Relaxed structures from a DFT study of one Pd atom on free-standing pristine graphene, at 6% biaxial tension

They can include metastable forms and reference structures, such as a clean host or a free molecule. Learned potentials proposed many of the starting structures, and made any amorphous part.

A slab (C72Pd), relaxed in r2SCAN+rVV10:
73
Lattice="15.6122 0 0 -7.8061 13.5206 0 0 0 14" pbc="T T F"
C 1.295 0.777 6.005
C 3.898 0.755 5.992
C 6.497 0.752 5.987
C 9.095 0.752 5.985
C 11.694 0.753 5.984
C 14.291 0.759 5.983
C -0.012 1.515 5.983
C 2.595 1.514 5.994
C 5.194 1.503 5.988
C 7.795 1.503 5.986
C 10.395 1.504 5.984
C 12.996 1.507 5.98
C -0.012 3.011 5.98
C 2.594 3.013 5.988
C 5.194 3.007 5.987
C 7.795 3.005 5.985
C 10.396 3.006 5.983
C 12.997 3.009 5.979
C -1.314 3.761 5.98
C 1.291 3.762 5.985
C 3.894 3.76 5.987
C 6.494 3.756 5.986
C 9.096 3.756 5.983
C 11.697 3.758 5.981
C -1.312 5.26 5.981
C 1.291 5.261 5.984
C 3.893 5.26 5.986
C 6.494 5.257 5.986
C 9.096 5.257 5.983
C 11.699 5.259 5.981
C -2.613 6.01 5.981
C -0.01 6.012 5.983
C 2.592 6.011 5.986
C 5.193 6.009 5.986
C 7.795 6.007 5.984
C 10.398 6.008 5.981
C -2.611 7.511 5.981
C -0.009 7.513 5.984
C 2.592 7.513 5.986
C 5.192 7.509 5.987
C 7.795 7.507 5.984
C 10.4 7.508 5.979
C -3.911 8.259 5.979
C -1.31 8.263 5.983
C 1.291 8.264 5.985
C 3.892 8.262 5.987
C 6.492 8.256 5.988
C 9.098 8.258 5.98
C -3.91 9.761 5.979
C -1.309 9.764 5.984
C 1.291 9.765 5.986
C 3.892 9.765 5.989
C 6.491 9.755 5.994
C 9.098 9.753 5.982
C -5.205 10.509 5.982
C -2.608 10.515 5.984
C -0.009 10.517 5.985
C 2.59 10.517 5.987
C 5.189 10.514 5.992
C 7.791 10.492 6.005
C -5.19 12.01 6.004
C -2.604 12.017 5.988
C -0.009 12.019 5.986
C 2.588 12.019 5.987
C 5.183 12.021 5.994
C -3.903 12.768 5.993
C -1.308 12.77 5.987
C 1.289 12.771 5.986
C 3.885 12.772 5.988
C 6.471 12.779 6.005
C 7.781 12.01 6.051
C -6.5 12.779 6.05
Pd -7.147 12.391 8.021

A slab (C72Pd), relaxed in r2SCAN+rVV10:
73
Lattice="15.6122 0 0 -7.8061 13.5206 0 0 0 14" pbc="T T F"
C 1.318 0.774 5.982
C 3.916 0.768 5.984
C 6.514 0.767 5.985
C 9.113 0.767 5.987
C 11.712 0.77 5.992
C 14.314 0.792 6.005
C 0.009 1.53 5.983
C 2.613 1.522 5.98
C 5.214 1.519 5.984
C 7.814 1.518 5.986
C 10.415 1.518 5.988
C 13.014 1.528 5.994
C 0.009 3.026 5.979
C 2.612 3.024 5.979
C 5.213 3.021 5.982
C 7.814 3.02 5.985
C 10.415 3.022 5.987
C 13.016 3.028 5.988
C -1.295 3.777 5.984
C 1.311 3.776 5.979
C 3.912 3.773 5.981
C 6.513 3.771 5.983
C 9.115 3.771 5.986
C 11.715 3.775 5.986
C -1.294 5.277 5.984
C 1.309 5.275 5.981
C 3.911 5.274 5.981
C 6.513 5.272 5.983
C 9.115 5.272 5.985
C 11.717 5.275 5.986
C -2.595 6.026 5.985
C 0.007 6.027 5.982
C 2.609 6.025 5.981
C 5.211 6.023 5.981
C 7.814 6.022 5.984
C 10.416 6.024 5.986
C -2.595 7.528 5.986
C 0.007 7.528 5.984
C 2.608 7.526 5.981
C 5.209 7.523 5.979
C 7.815 7.522 5.984
C 10.418 7.524 5.986
C -3.895 8.277 5.987
C -1.294 8.279 5.985
C 1.307 8.278 5.983
C 3.908 8.274 5.979
C 6.511 8.273 5.98
C 9.117 8.271 5.988
C -3.895 9.78 5.988
C -1.294 9.781 5.986
C 1.306 9.779 5.985
C 3.907 9.777 5.98
C 6.511 9.769 5.982
C 9.119 9.77 5.993
C -5.192 10.529 5.991
C -2.593 10.532 5.987
C 0.006 10.532 5.986
C 2.604 10.53 5.985
C 5.202 10.525 5.983
C 7.818 10.506 6.004
C -5.186 12.036 5.993
C -2.59 12.034 5.987
C 0.006 12.034 5.986
C 2.602 12.032 5.988
C 5.188 12.025 6.005
C -6.473 12.794 6.005
C -3.888 12.787 5.988
C -1.292 12.786 5.986
C 1.305 12.785 5.987
C 3.9 12.783 5.994
C 7.829 12.025 6.05
C 6.498 12.794 6.052
Pd 7.167 12.392 8.021

A slab (C72Pd), relaxed in r2SCAN+rVV10:
73
Lattice="15.6122 0 0 -7.8061 13.5206 0 0 0 14" pbc="T T F"
C 1.32 0.725 6.003
C 3.907 0.74 5.979
C 6.505 0.741 5.98
C 9.104 0.741 5.981
C 11.703 0.74 5.979
C 14.29 0.724 6.004
C -0.001 1.474 6.049
C 2.612 1.488 5.982
C 5.207 1.492 5.979
C 7.805 1.492 5.981
C 10.402 1.492 5.979
C 12.998 1.488 5.982
C 2.612 2.999 5.983
C 5.208 2.995 5.979
C 7.805 2.995 5.981
C 10.402 2.995 5.979
C 12.998 2.999 5.982
C 3.907 3.747 5.98
C 6.505 3.747 5.981
C 9.104 3.747 5.981
C 11.703 3.747 5.98
C -1.322 3.762 6.005
C 1.319 3.762 6.005
C 6.505 5.249 5.983
C 9.105 5.249 5.983
C -1.309 5.256 5.994
C 1.307 5.256 5.995
C 3.906 5.252 5.985
C 11.704 5.252 5.984
C -2.609 6.005 5.988
C -0.001 6.005 5.993
C 2.606 6.005 5.989
C 5.205 6.001 5.984
C 7.805 6 5.983
C 10.404 6.001 5.984
C -2.605 7.505 5.987
C -0.001 7.502 5.988
C 2.603 7.505 5.987
C 5.204 7.503 5.985
C 7.805 7.502 5.985
C 10.406 7.502 5.985
C -3.906 8.254 5.986
C -1.304 8.254 5.987
C 1.301 8.254 5.987
C 3.903 8.254 5.986
C 6.504 8.253 5.985
C 9.105 8.253 5.985
C -3.903 9.754 5.985
C -1.302 9.754 5.985
C 1.3 9.754 5.986
C 3.901 9.754 5.985
C 6.503 9.753 5.986
C 9.107 9.753 5.986
C -5.203 10.503 5.986
C -2.603 10.505 5.985
C -0.001 10.506 5.985
C 2.6 10.505 5.985
C 5.2 10.503 5.986
C 7.805 10.506 5.987
C -5.2 12.002 5.987
C -2.601 12.007 5.983
C -0.001 12.007 5.983
C 2.599 12.007 5.984
C 5.197 12.002 5.987
C 7.805 12.002 5.99
C -6.5 12.751 5.992
C -3.901 12.756 5.983
C -1.301 12.758 5.982
C 1.298 12.758 5.982
C 3.898 12.756 5.984
C 6.497 12.751 5.992
C -0.001 3.012 6.052
Pd -0.003 2.229 8.021

A slab (C72Pd), relaxed in r2SCAN+rVV10:
73
Lattice="15.6122 0 0 -7.8061 13.5206 0 0 0 14" pbc="T T F"
C 6.503 0.756 6.948
C 9.014 0.759 6.945
C 7.767 1.516 6.946
C 10.272 1.52 6.948
C 7.794 3.015 6.946
C 10.348 3.016 6.949
C 5.242 3.057 6.949
C 6.516 3.781 6.946
C 9.084 3.758 6.946
C 3.985 3.871 6.949
C 9.109 5.246 6.946
C 3.954 5.341 6.945
C 6.519 5.27 6.946
C 11.71 5.258 6.948
C 1.358 5.388 6.949
C -2.599 6.011 6.948
C 5.233 6.042 6.945
C 7.82 5.992 6.946
C 10.42 5.973 6.946
C 0.024 6.069 6.949
C 2.646 6.096 6.945
C 10.452 7.431 6.945
C -2.573 7.485 6.946
C 0.014 7.535 6.946
C 5.208 7.516 6.947
C 7.83 7.458 6.948
C 2.614 7.555 6.945
C 9.164 8.14 6.947
C -3.852 8.187 6.945
C -1.288 8.258 6.946
C 1.303 8.281 6.946
C 3.904 8.269 6.947
C -3.821 9.657 6.948
C -1.29 9.746 6.946
C 1.278 9.769 6.946
C -2.564 10.471 6.949
C -0.013 10.512 6.946
C 2.542 10.511 6.948
C -0.039 12.012 6.946
C 2.466 12.007 6.947
C -1.303 12.771 6.948
C 1.208 12.768 6.945
C 13.745 0.652 7.015
C 3.99 0.787 6.968
C 11.498 0.77 6.957
C 1.498 1.298 7.039
C 5.242 1.523 6.953
C 12.749 1.582 6.977
C 2.8 1.694 6.986
C 0.373 1.947 7.038
C 12.94 3.066 6.967
C 2.723 3.184 6.962
C 0.065 3.274 6.986
C 11.677 3.783 6.953
C -1.315 3.85 6.968
C 1.394 3.951 6.962
C -1.304 5.302 6.953
C 6.502 8.225 6.951
C 9.2 9.577 6.957
C 3.87 9.745 6.951
C 6.491 9.677 6.964
C -5.084 10.344 6.957
C 7.871 10.254 6.976
C 5.133 10.461 6.964
C 8.178 11.582 7.016
C -5.006 11.833 6.977
C 4.943 11.944 6.975
C -2.564 12.004 6.953
C -6.31 12.23 7.016
C -3.816 12.741 6.967
C 3.692 12.757 6.956
C 5.939 12.874 7.014
Pd 0.002 0.005 7.055

A slab (C72Pd), relaxed in r2SCAN+rVV10:
73
Lattice="15.6122 0 0 -7.8061 13.5206 0 0 0 14" pbc="T T F"
Pd 0 0.001 6.903
C 1.496 1.295 6.93
C 0.371 1.945 6.93
C 13.743 0.649 6.969
C 12.748 1.579 7.037
C 2.798 1.691 7.023
C 0.063 3.27 7.022
C 7.868 10.251 7.043
C 8.176 11.578 6.973
C -5.009 11.83 7.039
C 4.942 11.941 7.042
C -6.312 12.227 6.973
C 5.937 12.871 6.971
C 3.987 0.783 7.055
C 6.501 0.753 7.091
C 9.012 0.755 7.096
C 11.497 0.767 7.074
C 5.239 1.519 7.082
C 7.765 1.512 7.096
C 10.27 1.517 7.091
C 7.791 3.011 7.095
C 10.346 3.012 7.089
C 5.24 3.053 7.089
C 12.938 3.063 7.056
C 2.72 3.18 7.066
C -1.317 3.846 7.054
C 6.514 3.777 7.095
C 9.082 3.754 7.094
C 11.675 3.779 7.081
C 1.392 3.947 7.066
C 3.982 3.868 7.089
C 9.106 5.243 7.095
C -1.306 5.298 7.081
C 3.952 5.337 7.097
C 6.516 5.266 7.096
C 11.708 5.255 7.09
C 1.356 5.384 7.089
C -2.601 6.008 7.09
C 5.231 6.039 7.097
C 7.818 5.989 7.095
C 10.418 5.97 7.095
C 0.022 6.066 7.088
C 2.644 6.092 7.097
C 10.45 7.428 7.096
C -2.575 7.482 7.095
C 0.012 7.531 7.094
C 5.206 7.513 7.093
C 7.828 7.455 7.092
C 2.612 7.551 7.097
C 9.161 8.137 7.092
C -3.854 8.184 7.096
C 6.5 8.222 7.086
C -1.29 8.254 7.095
C 1.3 8.278 7.096
C 3.901 8.266 7.093
C 9.197 9.574 7.076
C -3.824 9.654 7.091
C -1.292 9.743 7.095
C 3.868 9.742 7.086
C 6.489 9.674 7.063
C 1.275 9.766 7.095
C -5.086 10.341 7.075
C -2.567 10.467 7.09
C -0.015 10.509 7.096
C 2.54 10.508 7.092
C 5.132 10.458 7.063
C -2.567 12.001 7.082
C -0.041 12.008 7.096
C 2.464 12.004 7.092
C -3.819 12.737 7.058
C -1.306 12.768 7.091
C 1.206 12.765 7.097
C 3.691 12.753 7.075
